Relaxed structures: I41/a CaZnF4(001) on R-3m Bi2Te2S(0001)

3 cells of CaZnF4(001) on 5 of Bi2Te2S(0001), with [110] along [10-10]; the film is strained by −0.4% and −4.2% in the plane and +2.1% along its normal. The learned potential PET-MAD placed the film on the substrate, for up to three pairs of terminations. DFT then relaxed up to 6 Å on each side of the interface, with the rest of the substrate held and the rest of the film rigid, and the same atoms of each slab alone.

The interface (30 Bi, 21 Ca, 84 F, 15 S, 30 Te and 21 Zn atoms), relaxed in r2SCAN+rVV10:
201
Lattice="0 7.3771 0 -10.648 -3.6886 0 0 0 64" pbc="T T F"
Te -10.642 -3.686 7.654
Te -8.512 0.003 7.654
Te -4.253 0.003 7.654
Te -6.383 3.692 7.654
Te -2.124 3.692 7.654
Bi -8.513 -2.454 9.425
Bi -10.643 1.235 9.425
Bi -6.384 1.235 9.425
Bi -2.124 1.235 9.425
Bi -4.254 4.924 9.425
S -10.643 -1.227 11.168
S -6.384 -1.227 11.168
S -8.514 2.462 11.168
S -4.254 2.462 11.168
S -2.125 6.15 11.168
Bi -8.518 0 12.892
Bi -4.259 0 12.892
Bi 0 0 12.892
Bi -6.389 3.689 12.892
Bi -2.13 3.689 12.892
Te -8.518 -2.459 14.669
Te -6.389 1.229 14.669
Te -2.13 1.23 14.669
Te -4.259 4.918 14.669
Te 0 4.918 14.669
Te -6.389 -1.23 17.849
Te -8.518 2.459 17.849
Te -4.259 2.459 17.849
Te 0 2.459 17.849
Te -2.13 6.148 17.849
Bi -8.518 0 19.626
Bi -4.259 0 19.626
Bi 0 0 19.626
Bi -6.389 3.689 19.626
Bi -2.13 3.689 19.626
S -8.518 -2.459 21.356
S -6.389 1.229 21.356
S -2.13 1.23 21.356
S -4.259 4.918 21.356
S 0 4.918 21.356
Bi -6.389 -1.23 23.086
Bi -8.518 2.459 23.086
Bi -4.259 2.459 23.086
Bi 0 2.459 23.086
Bi -2.13 6.148 23.086
Te -8.518 0 24.863
Te -4.259 0 24.863
Te 0 0 24.863
Te -6.389 3.689 24.863
Te -2.13 3.689 24.863
Te -8.518 -2.459 28.042
Te -6.389 1.229 28.042
Te -2.13 1.23 28.042
Te -4.259 4.918 28.042
Te 0 4.918 28.042
Bi -6.389 -1.23 29.819
Bi -8.518 2.459 29.819
Bi -4.259 2.459 29.819
Bi 0 2.459 29.819
Bi -2.13 6.148 29.819
S -0.018 -0.004 31.541
S -6.372 3.652 31.547
S -8.518 0.026 31.556
S -4.247 0.006 31.568
S -2.135 3.675 31.551
Bi -8.517 -2.473 33.281
Bi -10.642 1.206 33.267
Bi -6.388 1.21 33.282
Bi -2.136 1.204 33.287
Bi -4.26 4.897 33.31
Te -10.611 -1.24 35.038
Te -8.53 2.452 35.022
Te -6.404 -1.264 35.059
Te -4.25 2.443 35.064
Te -2.14 6.13 35.061
F -4.82 0.383 37.606
F -8.06 0.626 37.649
F -0.945 0.676 37.642
F -1.281 4.062 37.621
F -8.361 4.321 37.636
F -4.506 4.555 37.648
Zn -9.975 -3.146 38.592
Ca -10 0.492 38.64
Zn -6.424 0.508 38.572
Ca -2.89 0.504 38.618
Ca -6.424 4.241 38.638
Zn -2.895 4.232 38.565
F -6.238 2.178 39.546
F -10.217 2.558 39.524
F -3.165 2.561 39.497
F -6.661 -1.116 39.596
F -2.679 5.862 39.598
F -9.827 -1.521 39.651
F -4.424 0.338 40.378
F -8.501 0.703 40.411
F -1.41 0.709 40.409
F -7.975 4.025 40.378
F -0.892 4.03 40.385
F -4.936 4.393 40.414
Zn -4.635 -1.32 41.307
Zn -8.183 2.363 41.3
Zn -1.068 2.362 41.306
Ca -8.191 -1.324 41.403
Ca -4.638 2.363 41.38
Ca -1.098 6.056 41.389
F -10.194 -1.632 42.417
F -6.179 -1.011 42.398
F -6.642 2.043 42.38
F -9.734 2.69 42.375
F -2.631 2.687 42.37
F -3.098 5.742 42.399
F -8.429 0.217 43.146
F -1.331 0.217 43.146
F -4.39 0.819 43.146
F -4.88 3.905 43.146
F -7.939 4.507 43.146
F -0.84 4.507 43.146
Ca -9.958 -3.172 44.145
Ca -6.409 0.517 44.145
Ca -2.86 4.205 44.145
Zn -9.958 0.516 44.261
Zn -2.859 0.516 44.261
Zn -6.409 4.205 44.261
F -6.184 -1.518 45.215
F -10.197 -1.137 45.211
F -9.733 2.171 45.215
F -2.635 2.171 45.215
F -6.648 2.552 45.211
F -3.099 6.24 45.211
F -7.962 0.326 45.909
F -0.864 0.325 45.909
F -4.872 0.708 45.914
F -4.413 4.014 45.909
F -8.421 4.396 45.914
F -1.323 4.396 45.914
Zn -8.183 -1.328 46.867
Zn -4.634 2.361 46.867
Zn -1.084 6.049 46.867
Ca -4.635 -1.328 46.98
Ca -8.185 2.361 46.98
Ca -1.086 2.361 46.98
F -6.653 -1.628 47.982
F -9.715 -1.024 47.979
F -10.203 2.061 47.982
F -3.104 2.061 47.982
F -6.165 2.665 47.979
F -2.616 6.353 47.979
F -4.88 0.217 48.721
F -7.939 0.819 48.72
F -0.84 0.819 48.72
F -8.429 3.905 48.721
F -1.331 3.905 48.721
F -4.39 4.507 48.72
Ca -9.958 0.517 49.72
Ca -2.86 0.517 49.72
Ca -6.409 4.205 49.72
Zn -9.958 -3.172 49.835
Zn -6.409 0.516 49.835
Zn -2.859 4.205 49.835
F -9.733 -1.518 50.79
F -6.648 -1.137 50.785
F -6.184 2.171 50.79
F -10.197 2.552 50.785
F -3.099 2.552 50.785
F -2.635 5.859 50.79
F -4.403 0.345 51.496
F -8.429 0.689 51.502
F -1.33 0.689 51.502
F -7.952 4.034 51.496
F -0.854 4.034 51.496
F -4.879 4.377 51.502
Zn -4.634 -1.326 52.398
Zn -8.183 2.363 52.398
Zn -1.085 2.363 52.398
Ca -8.186 -1.328 52.591
Ca -4.637 2.361 52.591
Ca -1.087 6.049 52.591
F -10.214 -1.692 53.497
F -6.157 -0.972 53.497
F -6.665 1.997 53.497
F -9.706 2.717 53.497
F -2.608 2.717 53.497
F -3.116 5.686 53.497
F -8.436 0.183 54.406
F -1.337 0.183 54.406
F -4.383 0.842 54.397
F -4.887 3.871 54.406
F -7.932 4.53 54.397
F -0.833 4.53 54.397
Ca -9.958 -3.176 55.268
Ca -6.409 0.513 55.268
Ca -2.859 4.201 55.268
Zn -9.961 0.512 55.545
Zn -2.863 0.512 55.545
Zn -6.412 4.201 55.545
F -6.266 -1.465 56.325
F -10.117 -1.198 56.326
F -9.815 2.224 56.325
F -2.716 2.224 56.325
F -6.567 2.491 56.326
F -3.018 6.179 56.326

The strained slab of I41/a CaZnF4(001) alone (21 Ca, 84 F and 21 Zn atoms), relaxed in r2SCAN+rVV10:
126
Lattice="0 7.3771 0 -10.648 -3.6886 0 0 0 32" pbc="T T F"
F -4.721 0.32 6.648
F -7.979 0.548 6.615
F -0.878 0.548 6.617
F -8.268 4.007 6.649
F -4.426 4.248 6.616
F -1.17 4.005 6.65
Zn -9.906 -3.19 7.569
Zn -6.359 0.499 7.569
Zn -2.808 4.187 7.57
Ca -9.895 0.522 7.687
Ca -2.797 0.521 7.685
Ca -6.344 4.213 7.686
F -6.077 2.144 8.548
F -9.63 -1.546 8.553
F -6.517 -1.115 8.648
F -2.966 2.572 8.649
F -2.528 5.832 8.553
F -10.06 2.574 8.653
F -8.35 0.698 9.42
F -1.257 0.699 9.422
F -4.802 4.388 9.419
F -4.25 0.33 9.475
F -7.795 4.019 9.475
F -0.698 4.02 9.476
Zn -4.644 -1.323 10.349
Zn -8.195 2.365 10.346
Zn -1.094 2.365 10.347
Ca -8.17 -1.33 10.44
Ca -4.622 2.36 10.44
Ca -1.072 6.05 10.442
F -10.184 -1.659 11.419
F -6.634 2.03 11.419
F -3.084 5.718 11.421
F -6.168 -1.013 11.452
F -9.717 2.675 11.453
F -2.619 2.678 11.451
F -8.43 0.219 12.206
F -1.331 0.219 12.206
F -4.39 0.821 12.205
F -4.88 3.907 12.206
F -7.939 4.509 12.205
F -0.841 4.509 12.205
Ca -9.959 -3.17 13.205
Ca -6.41 0.519 13.205
Ca -2.86 4.207 13.205
Zn -9.958 0.518 13.32
Zn -2.86 0.518 13.32
Zn -6.409 4.207 13.32
F -6.184 -1.516 14.275
F -10.198 -1.135 14.27
F -9.734 2.173 14.275
F -2.635 2.173 14.275
F -6.649 2.554 14.27
F -3.099 6.242 14.27
F -7.963 0.327 14.969
F -0.864 0.327 14.969
F -4.872 0.71 14.974
F -4.413 4.016 14.969
F -8.422 4.398 14.974
F -1.323 4.398 14.974
Zn -8.183 -1.326 15.927
Zn -4.634 2.363 15.927
Zn -1.085 6.051 15.927
Ca -4.636 -1.326 16.04
Ca -8.185 2.363 16.04
Ca -1.086 2.363 16.04
F -6.654 -1.626 17.042
F -9.715 -1.022 17.039
F -10.203 2.063 17.042
F -3.104 2.063 17.042
F -6.166 2.667 17.039
F -2.616 6.355 17.039
F -4.88 0.219 17.78
F -7.939 0.821 17.78
F -0.841 0.821 17.78
F -8.43 3.907 17.78
F -1.331 3.907 17.78
F -4.39 4.509 17.78
Ca -9.959 0.519 18.779
Ca -2.86 0.519 18.779
Ca -6.41 4.207 18.779
Zn -9.958 -3.17 18.895
Zn -6.409 0.518 18.895
Zn -2.86 4.207 18.895
F -9.734 -1.516 19.849
F -6.649 -1.135 19.845
F -6.184 2.173 19.849
F -10.198 2.554 19.845
F -3.099 2.554 19.845
F -2.635 5.861 19.849
F -4.403 0.347 20.555
F -8.429 0.691 20.562
F -1.33 0.691 20.562
F -7.953 4.036 20.555
F -0.854 4.036 20.555
F -4.88 4.379 20.562
Zn -4.634 -1.324 21.457
Zn -8.184 2.365 21.457
Zn -1.085 2.365 21.457
Ca -8.187 -1.326 21.651
Ca -4.637 2.362 21.651
Ca -1.088 6.051 21.651
F -10.214 -1.69 22.557
F -6.158 -0.97 22.556
F -6.665 1.999 22.557
F -9.707 2.719 22.556
F -2.608 2.719 22.556
F -3.116 5.687 22.557
F -8.436 0.185 23.465
F -1.338 0.185 23.465
F -4.383 0.844 23.456
F -4.887 3.873 23.465
F -7.932 4.532 23.456
F -0.834 4.532 23.456
Ca -9.958 -3.174 24.328
Ca -6.409 0.515 24.328
Ca -2.86 4.203 24.328
Zn -9.962 0.514 24.605
Zn -2.863 0.514 24.605
Zn -6.412 4.203 24.605
F -6.266 -1.463 25.384
F -10.117 -1.196 25.385
F -9.815 2.226 25.384
F -2.717 2.226 25.384
F -6.568 2.492 25.385
F -3.018 6.181 25.385
